Relaxed surfaces of MgCa2Hg3O6 (P63/mcm)

Miller indices refer to the conventional cell with roughly a = 6.0 Å, c = 12.2 Å. A slab's termination, or an adsorbate's site, needn't be the most stable one. Unless it was free, the lattice is the bulk crystal's, which may come from another functional.

A (11-20) slab (16 Ca, 24 Hg, 8 Mg and 48 O atoms), relaxed in r2SCAN:
96
Lattice="10.3654 0 0 0 12.2847 0 0 0 26.2967" pbc="T T F"
O 0 1.109 7.636
Hg 0 3.071 7.564
O 0 5.033 7.636
Hg 3.605 3.071 7.787
Hg 6.76 3.071 7.787
O 3.623 1.107 7.891
O 6.742 1.107 7.891
O 3.623 5.035 7.891
O 6.742 5.035 7.891
Ca 1.756 0.131 8.663
Ca 8.609 0.131 8.663
Ca 1.756 6.012 8.663
Ca 8.609 6.012 8.663
Mg 5.183 0.212 8.822
Mg 5.183 5.93 8.822
O 3.612 7.242 9.512
O 6.754 7.242 9.512
Hg 3.61 9.214 9.529
Hg 6.756 9.214 9.529
O 3.612 11.185 9.512
O 6.754 11.185 9.512
O 0 7.243 9.713
Hg 0 9.214 9.717
O 0 11.184 9.713
O 5.183 1.108 10.654
Hg 1.627 3.071 10.722
Hg 5.183 3.071 10.665
Hg 8.739 3.071 10.722
O 5.183 5.034 10.654
O 1.603 1.098 10.751
O 8.762 1.098 10.751
O 1.603 5.045 10.751
O 8.762 5.045 10.751
Mg 0 6.145 11.634
Mg 0 12.282 11.634
Ca 3.447 6.175 11.666
Ca 6.918 6.175 11.666
Ca 3.447 12.252 11.666
Ca 6.918 12.252 11.666
O 1.585 7.245 12.559
O 8.781 7.245 12.559
Hg 1.611 9.214 12.571
Hg 8.754 9.214 12.571
O 1.585 11.182 12.559
O 8.781 11.182 12.559
O 5.183 7.248 12.811
Hg 5.183 9.214 12.784
O 5.183 11.179 12.811
O 0 1.105 13.485
Hg 0 3.071 13.512
O 0 5.037 13.485
O 3.598 1.102 13.737
O 6.767 1.102 13.737
Hg 3.572 3.071 13.725
Hg 6.794 3.071 13.725
O 3.598 5.04 13.737
O 6.767 5.04 13.737
Ca 1.736 0.032 14.631
Ca 8.63 0.032 14.631
Ca 1.736 6.11 14.631
Ca 8.63 6.11 14.631
Mg 5.183 0.003 14.663
Mg 5.183 6.14 14.663
O 3.579 7.24 15.546
O 6.786 7.24 15.546
O 3.579 11.187 15.546
O 6.786 11.187 15.546
O 0 7.251 15.643
Hg 0 9.214 15.632
Hg 3.556 9.214 15.575
Hg 6.81 9.214 15.575
O 0 11.176 15.643
O 5.183 1.101 16.584
Hg 5.183 3.071 16.58
O 5.183 5.041 16.584
O 1.571 1.099 16.785
O 8.795 1.099 16.785
Hg 1.573 3.071 16.768
Hg 8.792 3.071 16.768
O 1.571 5.043 16.785
O 8.795 5.043 16.785
Mg 0 6.354 17.475
Mg 0 12.073 17.475
Ca 3.427 6.273 17.634
Ca 6.939 6.273 17.634
Ca 3.427 12.154 17.634
Ca 6.939 12.154 17.634
O 1.56 7.249 18.406
O 8.806 7.249 18.406
O 1.56 11.178 18.406
O 8.806 11.178 18.406
Hg 1.578 9.214 18.509
Hg 8.788 9.214 18.509
O 5.183 7.251 18.661
Hg 5.183 9.214 18.732
O 5.183 11.176 18.661

A (10-12) slab (12 Ca, 18 Hg, 6 Mg and 36 O atoms), relaxed in r2SCAN:
72
Lattice="5.9845 0 0 0 16.0735 0 0 0 27.0046" pbc="T T F"
O 3.239 13.145 7.513
Hg 4.727 14.599 7.721
O 0.111 4.497 7.807
O 5.769 0.078 8.332
Ca 5.731 2.475 8.255
Ca 3.477 10.656 8.291
Hg 0.527 6.103 8.796
O 4.351 8.818 8.784
Hg 2.183 14.312 8.83
O 3.712 2.787 9.119
O 5.433 11.353 9.109
Mg -0.001 9.416 9.709
O 0.971 7.644 9.968
O 2.009 10.266 10.043
Mg 2.692 1.508 10.126
Hg 3.857 4.504 10.161
O 2.03 15.707 10.23
O 0.86 2.229 10.303
Hg 5.198 12.832 10.357
Ca 3.132 8.167 10.538
Ca 5.86 0.201 10.871
O 3.976 6.065 11.392
Hg 1.962 11.733 11.364
Hg 0.963 3.766 11.567
O 5.118 9.181 11.57
O 4.97 14.309 11.645
O 3.854 1.189 11.702
Ca 0.04 7.107 12.075
Ca 2.95 15.204 12.323
O 1.833 13.204 12.69
O 2.15 7.841 12.818
Hg 5.106 10.682 12.821
O 1.144 5.209 12.877
Hg 3.872 2.726 12.973
O 0.861 15.937 12.967
Mg 2.992 6.047 13.502
Mg 0 14.084 13.502
Hg 2.113 9.367 14.032
O 5.123 12.23 14.037
O 4.84 6.885 14.128
Hg 0.879 1.411 14.184
O 3.835 4.253 14.186
O 4.151 14.963 14.315
Ca 3.034 12.963 14.681
Ca 5.944 4.986 14.93
O 2.131 10.904 15.302
O 0.867 2.912 15.434
Hg 5.021 8.328 15.437
O 1.015 13.858 15.36
Hg 4.023 0.361 15.641
O 2.009 6.028 15.613
Ca 0.124 11.893 16.134
Ca 2.853 3.927 16.466
Hg 0.787 15.335 16.648
O 5.124 9.864 16.702
Hg 2.127 7.59 16.844
O 3.955 12.46 16.775
Mg 3.293 10.585 16.878
O 3.975 1.828 16.961
O 5.013 4.45 17.037
Mg 0.001 2.677 17.296
O 0.552 0.74 17.896
O 2.272 9.307 17.886
O 1.634 3.275 18.221
Hg 5.457 5.99 18.209
Hg 3.802 13.855 18.174
Ca 2.507 1.437 18.714
Ca 0.253 9.618 18.749
O 0.216 12.015 18.672
O 5.874 7.596 19.198
Hg 1.258 13.568 19.284
O 2.745 15.022 19.491

A (21-30) slab (24 Ca, 36 Hg, 12 Mg and 72 O atoms), relaxed in r2SCAN with the first 53 atoms held:
144
Lattice="12.2847 0 0 0 15.8335 0 0 0 27.5357" pbc="T T F"
O 1.102 6.003 11.891
Hg 3.071 6.009 11.919
O 5.041 6.003 11.891
Mg 0 11.31 12.04
Mg 6.142 11.31 12.04
O 7.244 0.783 12.19
Hg 9.214 0.777 12.161
O 11.183 0.783 12.19
O 7.244 13.05 12.643
O 11.183 13.05 12.643
Ca 0 7.917 12.693
Ca 6.142 7.917 12.693
Hg 9.214 13.078 12.653
O 1.102 2.524 12.793
Hg 3.071 2.546 12.774
O 5.041 2.524 12.793
O 7.244 9.917 13.246
O 11.183 9.917 13.246
Ca 0 4.524 13.346
Ca 6.142 4.524 13.346
Hg 9.214 9.895 13.266
O 1.102 15.224 13.396
Hg 3.071 15.196 13.387
O 5.041 15.224 13.396
O 1.102 11.658 13.849
O 5.041 11.658 13.849
Hg 3.071 11.663 13.878
Mg 0 1.131 13.999
Mg 6.142 1.131 13.999
O 7.244 6.438 14.149
Hg 9.214 6.432 14.12
O 11.183 6.438 14.149
O 7.244 2.872 14.602
Hg 9.214 2.899 14.612
O 11.183 2.872 14.602
Hg 3.071 8.201 14.733
Ca 0 13.572 14.652
Ca 6.142 13.572 14.652
O 1.102 8.178 14.752
O 5.041 8.178 14.752
Hg 9.214 15.55 15.224
O 7.244 15.572 15.205
O 11.183 15.572 15.205
Hg 3.071 5.017 15.346
Ca 0 10.179 15.305
Ca 6.142 10.179 15.305
O 1.102 5.045 15.355
O 5.041 5.045 15.355
O 1.102 1.479 15.808
Hg 3.071 1.485 15.837
O 5.041 1.479 15.808
Mg 0 6.786 15.958
Mg 6.142 6.786 15.958
Hg 3.071 14.282 7.537
O 1.096 14.267 7.615
O 5.046 14.267 7.615
Hg 3.071 10.502 7.987
O 1.112 10.527 8.056
O 5.03 10.527 8.056
Mg 0.004 15.66 8.487
Mg 6.139 15.66 8.487
O 7.248 1.423 8.644
O 11.179 1.423 8.644
Hg 9.214 1.456 8.582
Hg 3.071 7.033 8.84
Ca 0.188 12.427 8.781
Ca 5.955 12.427 8.781
O 1.104 7.042 8.945
O 5.039 7.042 8.945
Ca 0.131 9.002 9.422
Ca 6.012 9.002 9.422
O 7.251 14.25 9.368
O 11.177 14.25 9.368
Hg 9.214 14.265 9.389
Hg 3.071 3.926 9.478
O 1.111 3.964 9.559
O 5.032 3.964 9.559
O 1.11 0.362 10.044
Hg 3.071 0.383 10.047
O 5.032 0.362 10.044
Mg 0.199 5.672 10.146
Mg 5.943 5.672 10.146
O 7.238 10.935 10.127
Hg 9.214 10.933 10.131
O 11.189 10.935 10.127
Ca 6.185 2.331 10.595
Ca 12.242 2.331 10.595
O 7.241 7.381 10.592
Hg 9.214 7.393 10.607
O 11.186 7.381 10.592
Hg 3.071 12.726 10.842
O 1.103 12.711 10.858
O 5.04 12.711 10.858
O 7.247 4.329 11.194
Hg 9.214 4.312 11.194
O 11.181 4.329 11.194
Hg 3.071 9.537 11.427
O 1.098 9.571 11.447
O 5.044 9.571 11.447
Ca 6.16 14.707 11.46
Ca 12.267 14.707 11.46
O 7.254 12.063 15.989
Hg 9.214 12.069 15.977
O 11.173 12.063 15.989
O 7.243 8.537 16.562
O 11.184 8.537 16.562
Hg 9.214 8.566 16.567
Ca 0.018 3.358 16.664
Ca 6.124 3.358 16.664
O 1.1 13.815 16.787
Hg 3.071 13.818 16.764
O 5.042 13.815 16.787
O 7.246 5.409 17.153
Hg 9.214 5.383 17.163
O 11.181 5.409 17.153
Ca 6.248 15.819 17.259
Ca 12.179 15.819 17.259
O 1.097 10.75 17.398
Hg 3.071 10.741 17.378
O 5.046 10.75 17.398
Hg 3.071 7.227 17.825
O 1.1 7.254 17.833
O 5.043 7.254 17.833
Mg 6.346 12.438 17.774
Mg 12.081 12.438 17.774
O 7.265 1.859 17.926
O 11.162 1.859 17.926
Hg 9.214 1.849 17.959
O 7.248 14.138 18.38
O 11.179 14.138 18.38
Hg 9.214 14.185 18.475
Ca 6.294 9.129 18.572
Ca 12.133 9.129 18.572
O 1.123 3.936 18.651
Hg 3.071 3.907 18.663
O 5.019 3.936 18.651
O 7.249 11.094 19.007
O 11.178 11.094 19.007
Ca 6.176 5.748 19.079
Ca 12.251 5.748 19.079
Hg 9.214 11.104 19.109
O 7.249 7.531 19.93
O 11.178 7.531 19.93
Hg 9.214 7.564 19.984

A (10-10) slab (8 Ca, 12 Hg, 4 Mg and 24 O atoms), relaxed in r2SCAN with the first 16 atoms held:
48
Lattice="5.9845 0 0 0 12.2847 0 0 0 23.79" pbc="T T F"
Ca 0 0 10.965
Ca 0 6.142 10.965
O 2.071 1.102 11.097
Hg 2.056 3.071 11.072
O 2.071 5.041 11.097
O 3.913 7.244 11.097
Hg 3.928 9.214 11.072
O 3.913 11.183 11.097
Mg 2.992 0 12.693
O 4.835 1.102 12.693
Hg 4.864 3.071 12.693
O 4.835 5.041 12.693
Mg 2.992 6.142 12.693
O 1.15 7.244 12.693
Hg 1.121 9.214 12.693
O 1.15 11.183 12.693
Hg 1.603 3.071 7.438
Hg 4.382 9.214 7.438
O 1.59 1.1 7.505
O 1.59 5.042 7.505
O 4.394 7.243 7.505
O 4.394 11.184 7.505
Mg 0 0 7.846
Mg 0 6.142 7.846
Ca 2.992 0 9.095
Ca 2.992 6.142 9.095
O 4.99 1.115 9.157
Hg 4.987 3.071 9.169
O 4.99 5.027 9.157
O 0.995 7.258 9.157
Hg 0.998 9.214 9.169
O 0.995 11.169 9.157
O 2.053 1.104 14.294
Hg 2.048 3.071 14.31
O 2.053 5.038 14.294
O 3.932 7.247 14.294
Hg 3.936 9.214 14.31
O 3.932 11.18 14.294
Ca 0 0 14.48
Ca 0 6.142 14.48
Ca 2.992 0 16.006
Ca 2.992 6.142 16.006
O 4.89 1.122 16.201
Hg 4.907 3.071 16.215
O 4.89 5.021 16.201
O 1.095 7.264 16.201
Hg 1.077 9.214 16.215
O 1.095 11.163 16.201
